Relaxed crystal structures

Ag3Te2 (P-421m), relaxed in r2SCAN:
{"group": "P-42_1m", "cell": {"a": 7.074, "c": 5.231}, "sites": [["Ag", "2a", 0, 0, 0], ["Ag", "4e", 0.1473, 0.6473, 0.2266], ["Te", "4e", 0.2583, 0.7583, 0.7235]]}

Ag3Te2 (C2/m), relaxed in r2SCAN:
{"group": "C2/m", "cell": {"a": 8.442, "b": 4.81, "c": 12.812, "beta": 90.34}, "sites": [["Ag", "4i", 0.0164, 0, 0.1825], ["Ag", "4i", 0.1012, 0, 0.5894], ["Ag", "4i", 0.3285, 0, 0.7585], ["Te", "4i", 0.2213, 0, 0.3681], ["Te", "4i", 0.4083, 0, 0.0922]]}
